Relaxed structures: Cmcm Hf3AlN(001) on P63/mmc Ti2AlN(0001)

4 cells of Hf3AlN(001) on 10 of Ti2AlN(0001), with [1-10] along [11-20]; the film is strained by +4.4% and −1.6% in the plane and −0.8% along its normal. The learned potential PET-MAD placed the film on the substrate, for up to three pairs of terminations. DFT then relaxed up to 6 Å on each side of the interface, with the rest of the substrate held and the rest of the film rigid, and the same atoms of each slab alone.

The interface (32 Al, 36 Hf, 32 N and 40 Ti atoms), relaxed in r2SCAN+rVV10:
140
Lattice="-5.9503 0 0 -1.4876 -12.8827 0 0 0 38.4" pbc="T T F"
Al -4.462 -11.168 6.716
Al -1.486 -11.168 6.716
Al -5.949 -8.591 6.716
Al -2.974 -8.591 6.716
Al -4.462 -6.015 6.716
Al -1.486 -6.015 6.716
Al -5.949 -3.438 6.716
Al -2.974 -3.438 6.716
Al -4.462 -0.862 6.716
Al -1.486 -0.862 6.716
Ti -5.951 -12.025 8.944
Ti -2.975 -12.025 8.944
Ti -4.463 -9.448 8.944
Ti -1.488 -9.448 8.944
Ti -5.95 -6.872 8.944
Ti -2.975 -6.872 8.944
Ti -4.463 -4.295 8.944
Ti -1.488 -4.295 8.944
Ti -5.951 -1.719 8.944
Ti -2.975 -1.719 8.944
N -5.951 -10.305 10.115
N -2.976 -10.305 10.115
N -4.464 -7.729 10.115
N -1.489 -7.729 10.115
N -5.951 -5.152 10.115
N -2.976 -5.152 10.115
N -4.464 -2.576 10.115
N -1.489 -2.576 10.115
N -2.976 0.001 10.115
N -0.001 0.001 10.115
Ti -4.464 -11.165 11.277
Ti -1.489 -11.165 11.277
Ti -5.951 -8.588 11.277
Ti -2.976 -8.588 11.277
Ti -4.464 -6.012 11.277
Ti -1.488 -6.012 11.277
Ti -5.951 -3.435 11.277
Ti -2.976 -3.435 11.277
Ti -4.464 -0.859 11.277
Ti -1.489 -0.859 11.277
Al -5.95 -12.024 13.483
Al -2.975 -12.024 13.483
Al -4.463 -9.447 13.483
Al -1.488 -9.447 13.483
Al -5.95 -6.871 13.483
Al -2.975 -6.871 13.483
Al -4.463 -4.294 13.483
Al -1.488 -4.294 13.483
Al -5.95 -1.718 13.483
Al -2.975 -1.718 13.483
Ti -4.469 -11.188 15.715
Ti -1.472 -11.174 15.723
Ti -5.977 -8.604 15.677
Ti -2.986 -8.587 15.666
Ti -4.47 -6.005 15.685
Ti -1.495 -6.006 15.705
Ti -5.931 -3.433 15.746
Ti -2.947 -3.427 15.761
Ti -4.419 -0.862 15.782
Ti -1.465 -0.871 15.773
N -2.979 -10.274 16.817
N -4.491 -7.723 16.795
N -1.516 -7.733 16.803
N -7.399 -12.863 16.915
N -5.972 -10.321 16.869
N -5.946 -5.173 16.863
N -2.967 -5.162 16.883
N -4.409 -2.583 16.94
N -1.445 -2.598 16.946
N -2.935 -0.017 16.947
Ti -4.511 -9.42 17.918
Ti -2.954 -11.948 18.008
Ti -1.531 -9.404 18.023
Ti -5.972 -6.893 17.987
Ti -3.033 -6.893 17.968
Ti -4.46 -4.335 18.028
Ti -5.885 -12.027 18.128
Ti -1.44 -4.351 18.094
Ti -5.892 -1.698 18.067
Ti -2.868 -1.771 18.21
Al -1.738 -7.466 20.232
Al -3.063 -3.955 20.311
Al -6.838 -10.716 20.357
Al -4.276 -0.921 20.386
Hf -3.578 -9.665 20.547
Hf -4.643 -6.419 20.545
Hf -5.95 -3.246 20.574
Hf -1.121 -0.191 20.578
Hf -6.112 -8.656 22.289
Hf -1.3 -5.448 22.275
Hf -5.054 -11.857 22.353
Hf -2.447 -2.198 22.402
N -4.176 -9.851 22.7
N -5.281 -6.612 22.702
N -0.49 -3.4 22.74
N -1.615 -0.162 22.741
Hf -2.242 -11.038 23.016
Hf -3.326 -7.793 22.995
Hf -4.47 -4.569 23.02
Hf -5.605 -1.363 23.061
Al -6.318 -12.21 24.877
Hf -4.665 -9.953 24.869
Al -1.463 -9.015 24.853
Hf -5.774 -6.752 24.857
Al -2.578 -5.796 24.857
Hf -0.958 -3.545 24.882
Al -3.716 -2.567 24.889
Hf -2.094 -0.293 24.894
Hf -2.252 -11.023 26.682
Hf -3.368 -7.802 26.682
Hf -4.483 -4.582 26.682
Hf -5.599 -1.361 26.682
N -4.188 -9.837 27.067
N -5.304 -6.617 27.067
N -0.469 -3.396 27.067
N -1.585 -0.175 27.067
Hf -5.008 -11.871 27.445
Hf -6.124 -8.65 27.445
Hf -1.289 -5.43 27.445
Hf -2.405 -2.209 27.445
Hf -3.696 -9.704 29.242
Hf -4.811 -6.484 29.242
Hf -5.927 -3.263 29.242
Hf -1.093 -0.042 29.242
Al -6.875 -10.663 29.27
Al -2.04 -7.443 29.27
Al -3.156 -4.222 29.27
Al -4.272 -1.001 29.27
Hf -4.99 -11.849 31.082
Hf -6.106 -8.628 31.082
Hf -1.271 -5.407 31.082
Hf -2.387 -2.187 31.082
N -4.11 -9.819 31.535
N -5.226 -6.598 31.535
N -0.391 -3.377 31.535
N -1.507 -0.157 31.535
Hf -2.232 -11.025 31.726
Hf -3.347 -7.804 31.726
Hf -4.463 -4.583 31.726
Hf -5.579 -1.363 31.726

The strained slab of Cmcm Hf3AlN(001) alone (12 Al, 36 Hf and 12 N atoms), relaxed in r2SCAN+rVV10:
60
Lattice="-5.9503 0 0 -1.4876 -12.8827 0 0 0 25.6" pbc="T T F"
Al -6.848 -10.658 7.12
Al -2.013 -7.437 7.12
Al -3.129 -4.217 7.12
Al -4.244 -0.996 7.12
Hf -3.687 -9.735 7.374
Hf -4.803 -6.514 7.374
Hf -5.919 -3.293 7.374
Hf -1.084 -0.073 7.374
Hf -5.001 -11.886 9.04
Hf -6.117 -8.666 9.04
Hf -1.282 -5.445 9.04
Hf -2.398 -2.224 9.04
N -4.135 -9.847 9.461
N -5.25 -6.627 9.461
N -0.416 -3.406 9.461
N -1.532 -0.185 9.461
Hf -2.207 -11.033 9.831
Hf -3.322 -7.812 9.831
Hf -4.438 -4.591 9.831
Hf -5.554 -1.371 9.831
Al -6.256 -12.234 11.626
Hf -4.641 -9.978 11.626
Al -1.421 -9.013 11.626
Hf -5.756 -6.757 11.626
Al -2.537 -5.793 11.626
Hf -0.922 -3.536 11.626
Al -3.653 -2.572 11.626
Hf -2.038 -0.316 11.626
Hf -2.213 -11.035 13.429
Hf -3.329 -7.814 13.429
Hf -4.444 -4.593 13.429
Hf -5.56 -1.373 13.429
N -4.149 -9.849 13.813
N -5.265 -6.628 13.813
N -0.43 -3.408 13.813
N -1.546 -0.187 13.813
Hf -4.97 -11.883 14.192
Hf -6.085 -8.662 14.192
Hf -1.251 -5.441 14.192
Hf -2.366 -2.221 14.192
Al -6.836 -10.675 16.017
Hf -3.657 -9.716 15.989
Al -2.002 -7.455 16.017
Hf -4.773 -6.495 15.989
Al -3.117 -4.234 16.017
Hf -5.888 -3.275 15.989
Al -4.233 -1.013 16.017
Hf -1.054 -0.054 15.989
Hf -4.951 -11.861 17.828
Hf -6.067 -8.64 17.828
Hf -1.232 -5.419 17.828
Hf -2.348 -2.199 17.828
N -4.071 -9.831 18.282
N -5.187 -6.61 18.282
N -6.303 -3.389 18.282
N -1.468 -0.169 18.282
Hf -2.193 -11.036 18.473
Hf -3.308 -7.816 18.473
Hf -4.424 -4.595 18.473
Hf -5.54 -1.374 18.473

The interface (32 Al, 36 Hf, 32 N and 40 Ti atoms), relaxed in r2SCAN+rVV10:
140
Lattice="-5.9503 0 0 -1.4876 -12.8827 0 0 0 38.4" pbc="T T F"
Al -4.462 -11.168 6.729
Al -1.486 -11.168 6.729
Al -5.949 -8.591 6.729
Al -2.974 -8.591 6.729
Al -4.462 -6.015 6.729
Al -1.486 -6.015 6.729
Al -5.949 -3.438 6.729
Al -2.974 -3.438 6.729
Al -4.462 -0.862 6.729
Al -1.486 -0.862 6.729
Ti -5.951 -12.025 8.957
Ti -2.975 -12.025 8.957
Ti -4.463 -9.448 8.957
Ti -1.488 -9.448 8.957
Ti -5.95 -6.872 8.957
Ti -2.975 -6.872 8.957
Ti -4.463 -4.295 8.957
Ti -1.488 -4.295 8.957
Ti -5.951 -1.719 8.957
Ti -2.975 -1.719 8.957
N -5.951 -10.305 10.128
N -2.976 -10.305 10.128
N -4.464 -7.729 10.128
N -1.489 -7.729 10.128
N -5.951 -5.152 10.128
N -2.976 -5.152 10.128
N -4.464 -2.576 10.128
N -1.489 -2.576 10.128
N -2.976 0.001 10.128
N -0.001 0.001 10.128
Ti -4.464 -11.165 11.29
Ti -1.489 -11.165 11.29
Ti -5.951 -8.588 11.29
Ti -2.976 -8.588 11.29
Ti -4.464 -6.012 11.29
Ti -1.488 -6.012 11.29
Ti -5.951 -3.435 11.29
Ti -2.976 -3.435 11.29
Ti -4.464 -0.859 11.29
Ti -1.489 -0.859 11.29
Al -5.95 -12.024 13.496
Al -2.975 -12.024 13.496
Al -4.463 -9.447 13.496
Al -1.488 -9.447 13.496
Al -5.95 -6.871 13.496
Al -2.975 -6.871 13.496
Al -4.463 -4.294 13.496
Al -1.488 -4.294 13.496
Al -5.95 -1.718 13.496
Al -2.975 -1.718 13.496
Ti -1.478 -6.04 15.631
Ti -5.908 -8.624 15.746
Ti -4.458 -6.018 15.661
Ti -5.96 -3.396 15.691
Ti -3.022 -3.422 15.666
Ti -1.498 -11.172 15.838
Ti -2.949 -8.622 15.755
Ti -4.516 -0.853 15.792
Ti -1.495 -0.823 15.811
Ti -4.443 -11.156 15.855
N -1.425 -7.73 16.843
N -2.999 -5.171 16.759
N -5.948 -5.127 16.764
N -1.508 -2.557 16.849
N -4.417 -7.732 16.858
N -4.545 -2.609 16.904
N -4.476 -12.881 16.974
N -5.914 -10.302 16.985
N -2.967 -10.305 17.012
N -0.053 -0.024 17.023
Ti -1.539 -4.312 17.785
Ti -5.889 -6.8 17.913
Ti -2.879 -6.835 17.942
Ti -4.472 -4.355 18.022
Ti -3.044 -1.78 17.959
Ti -5.977 -12.056 18.107
Ti -1.41 -9.392 18.11
Ti -4.407 -9.327 18.265
Ti -6.048 -1.867 18.311
Ti -3.003 -12.037 18.37
Hf -6.253 -7.787 20.411
Hf -1.254 -4.436 20.373
Hf -5.089 -10.955 20.495
Hf -2.39 -1.232 20.452
N -3.141 -12.085 20.648
N -4.364 -8.911 20.648
Hf -3.563 -6.805 20.727
N -5.412 -5.617 20.679
N -0.46 -2.354 20.653
Hf -2.365 -10.037 20.851
Hf -4.521 -3.523 20.913
Hf -5.621 -0.326 20.924
Al -1.663 -7.994 22.839
Al -2.705 -4.851 22.799
Hf -3.602 -12.186 22.886
Al -6.468 -11.211 22.895
Hf -4.75 -8.937 22.879
Hf -5.843 -5.756 22.875
Hf -1.001 -2.544 22.87
Al -3.814 -1.565 22.873
Hf -2.363 -10.01 24.703
Hf -3.473 -6.802 24.71
Hf -4.569 -3.597 24.675
Hf -5.695 -0.366 24.7
N -3.17 -12.063 25.069
N -4.286 -8.842 25.069
N -5.402 -5.622 25.069
N -0.567 -2.401 25.069
Hf -5.108 -10.877 25.458
Hf -6.224 -7.656 25.458
Hf -1.389 -4.435 25.458
Hf -2.505 -1.215 25.458
Al -7.008 -9.679 27.244
Al -2.174 -6.458 27.244
Al -3.289 -3.237 27.244
Al -4.405 -0.017 27.244
Hf -2.679 -11.934 27.254
Hf -3.795 -8.713 27.254
Hf -4.91 -5.492 27.254
Hf -6.026 -2.272 27.254
Hf -5.111 -10.884 29.047
Hf -6.226 -7.664 29.047
Hf -1.392 -4.443 29.047
Hf -2.507 -1.222 29.047
N -3.184 -12.068 29.401
N -4.3 -8.848 29.401
N -5.415 -5.627 29.401
N -0.581 -2.406 29.401
Hf -2.347 -10.026 29.831
Hf -3.462 -6.805 29.831
Hf -4.578 -3.585 29.831
Hf -5.694 -0.364 29.831
Hf -3.667 -12.18 31.501
Hf -4.783 -8.96 31.501
Hf -5.898 -5.739 31.501
Hf -1.064 -2.518 31.501
Al -6.468 -11.26 31.754
Al -1.633 -8.039 31.754
Al -2.749 -4.818 31.754
Al -3.864 -1.598 31.754

The strained slab of Cmcm Hf3AlN(001) alone (12 Al, 36 Hf and 12 N atoms), relaxed in r2SCAN+rVV10:
60
Lattice="-5.9503 0 0 -1.4876 -12.8827 0 0 0 25.6" pbc="T T F"
Hf -5.18 -10.896 7.113
Hf -6.296 -7.675 7.113
Hf -1.461 -4.455 7.113
Hf -2.577 -1.234 7.113
N -3.283 -12.095 7.305
N -4.398 -8.874 7.304
N -5.514 -5.653 7.304
N -0.68 -2.433 7.304
Hf -2.421 -10.06 7.768
Hf -3.536 -6.84 7.768
Hf -4.652 -3.619 7.769
Hf -5.768 -0.399 7.768
Hf -3.707 -12.205 9.608
Al -6.473 -11.253 9.576
Hf -4.823 -8.984 9.608
Al -1.639 -8.032 9.576
Hf -5.939 -5.763 9.608
Al -2.755 -4.812 9.576
Hf -1.104 -2.543 9.608
Al -3.87 -1.591 9.576
Hf -2.377 -10.036 11.404
Hf -3.493 -6.816 11.404
Hf -4.609 -3.595 11.404
Hf -5.724 -0.374 11.404
N -3.196 -12.073 11.787
N -4.312 -8.853 11.787
N -5.428 -5.632 11.787
N -0.593 -2.411 11.787
Hf -5.134 -10.887 12.176
Hf -6.249 -7.666 12.176
Hf -1.415 -4.446 12.176
Hf -2.531 -1.225 12.176
Hf -2.705 -11.944 13.973
Al -7.034 -9.689 13.962
Hf -3.82 -8.723 13.973
Al -2.199 -6.468 13.962
Hf -4.936 -5.503 13.973
Al -3.315 -3.248 13.962
Hf -6.052 -2.282 13.973
Al -4.431 -0.027 13.962
Hf -5.136 -10.895 15.766
Hf -6.252 -7.674 15.766
Hf -1.417 -4.453 15.766
Hf -2.533 -1.232 15.766
N -3.21 -12.079 16.12
N -4.326 -8.858 16.12
N -5.441 -5.638 16.12
N -0.607 -2.417 16.12
Hf -2.373 -10.037 16.549
Hf -3.488 -6.816 16.549
Hf -4.604 -3.595 16.549
Hf -5.72 -0.374 16.549
Hf -3.693 -12.191 18.22
Hf -4.809 -8.97 18.22
Hf -5.924 -5.749 18.22
Hf -1.09 -2.529 18.22
Al -6.493 -11.27 18.473
Al -1.659 -8.049 18.473
Al -2.775 -4.829 18.473
Al -3.89 -1.608 18.473

The interface (32 Al, 36 Hf, 32 N and 40 Ti atoms), relaxed in r2SCAN+rVV10:
140
Lattice="-5.9503 0 0 -1.4876 -12.8827 0 0 0 38.4" pbc="T T F"
Ti -4.462 -11.169 6.691
Ti -1.487 -11.169 6.691
Ti -5.95 -8.592 6.691
Ti -2.974 -8.592 6.691
Ti -4.462 -6.016 6.691
Ti -1.487 -6.016 6.691
Ti -5.95 -3.439 6.691
Ti -2.974 -3.439 6.691
Ti -4.462 -0.863 6.691
Ti -1.487 -0.863 6.691
N -5.95 -10.306 7.848
N -2.975 -10.306 7.848
N -4.463 -7.729 7.848
N -1.488 -7.729 7.848
N -5.95 -5.152 7.848
N -2.975 -5.152 7.848
N -4.463 -2.576 7.848
N -1.488 -2.576 7.848
N -2.975 0.001 7.848
N 0 0.001 7.848
Ti -5.949 -12.025 9.001
Ti -2.974 -12.025 9.001
Ti -4.461 -9.449 9.001
Ti -1.486 -9.449 9.001
Ti -5.949 -6.872 9.001
Ti -2.974 -6.872 9.001
Ti -4.461 -4.296 9.001
Ti -1.486 -4.296 9.001
Ti -5.949 -1.719 9.001
Ti -2.974 -1.719 9.001
Al -4.463 -11.165 11.222
Al -1.488 -11.165 11.222
Al -5.95 -8.588 11.222
Al -2.975 -8.588 11.222
Al -4.463 -6.012 11.222
Al -1.488 -6.012 11.222
Al -5.95 -3.435 11.222
Al -2.975 -3.435 11.222
Al -4.463 -0.859 11.222
Al -1.488 -0.859 11.222
Ti -5.963 -12.018 13.449
Ti -4.462 -9.447 13.441
Ti -5.947 -6.866 13.443
Ti -2.957 -6.869 13.447
Ti -4.459 -4.294 13.446
Ti -1.475 -4.295 13.45
Ti -5.956 -1.721 13.449
Ti -2.969 -1.716 13.447
Ti -2.981 -12.025 13.45
Ti -1.487 -9.443 13.451
N -4.482 -12.876 14.615
N -5.961 -10.302 14.621
N -2.976 -10.309 14.61
N -4.443 -7.734 14.595
N -1.477 -7.723 14.622
N -2.956 -5.171 14.612
N -5.938 -5.148 14.622
N -4.455 -2.588 14.608
N -1.481 -2.571 14.63
N -0.017 -0.001 14.621
Ti -4.451 -6.036 15.747
Ti -2.954 -3.46 15.747
Ti -4.479 -0.868 15.746
Ti -4.48 -11.158 15.771
Ti -1.503 -11.17 15.784
Ti -5.922 -8.573 15.774
Ti -2.969 -8.601 15.77
Ti -1.454 -6.006 15.823
Ti -5.934 -3.428 15.797
Ti -1.525 -0.851 15.793
Al -1.343 -9.386 17.938
Al -2.934 -6.956 17.937
Al -4.434 -4.417 17.936
Al -5.928 -12.086 17.952
Al -3.186 -1.87 17.984
Al -6.123 -1.592 18.049
Al -3.131 -11.859 18.12
Al -4.532 -9.406 18.095
Al -1.383 -4.163 18.133
Al -5.831 -6.838 18.164
Hf -2.728 -9.304 20.341
Hf -4.907 -2.89 20.3
Hf -1.514 -12.583 20.358
Hf -3.879 -6.055 20.383
Hf -4.757 -11.714 20.728
Hf -5.931 -8.548 20.727
Hf -2.122 -2.122 20.744
N -6.736 -10.579 20.801
N -1.988 -7.305 20.774
Hf -1.06 -5.367 20.845
N -3.034 -4.111 20.814
N -4.08 -0.886 20.818
Al -4.062 -9.753 22.794
Al -5.177 -6.561 22.813
Al -6.274 -3.3 22.795
Al -1.438 -0.089 22.787
Hf -1.243 -10.666 22.888
Hf -2.357 -7.486 22.908
Hf -3.489 -4.244 22.91
Hf -4.558 -1.035 22.888
Hf -4.774 -11.751 24.677
Hf -5.892 -8.534 24.686
Hf -1.054 -5.303 24.666
Hf -2.171 -2.08 24.672
N -6.706 -10.568 25.077
N -1.872 -7.347 25.077
N -2.987 -4.127 25.077
N -4.103 -0.906 25.077
Hf -1.578 -12.602 25.466
Hf -2.694 -9.382 25.466
Hf -3.809 -6.161 25.466
Hf -4.925 -2.94 25.466
Al -3.478 -11.404 27.252
Hf -6.215 -10.438 27.262
Al -4.594 -8.184 27.252
Hf -1.38 -7.218 27.262
Al -5.709 -4.963 27.252
Hf -2.496 -3.997 27.262
Al -0.875 -1.742 27.252
Hf -3.612 -0.776 27.262
Hf -1.581 -12.61 29.055
Hf -2.696 -9.389 29.055
Hf -3.812 -6.168 29.055
Hf -4.928 -2.948 29.055
N -6.72 -10.573 29.41
N -1.885 -7.353 29.41
N -3.001 -4.132 29.41
N -4.117 -0.911 29.41
Hf -4.767 -11.752 29.839
Hf -5.883 -8.531 29.839
Hf -1.048 -5.31 29.839
Hf -2.164 -2.09 29.839
Hf -1.253 -10.685 31.509
Hf -2.368 -7.465 31.509
Hf -3.484 -4.244 31.509
Hf -4.6 -1.023 31.509
Al -4.053 -9.764 31.762
Al -5.169 -6.544 31.762
Al -6.285 -3.323 31.762
Al -1.45 -0.103 31.762
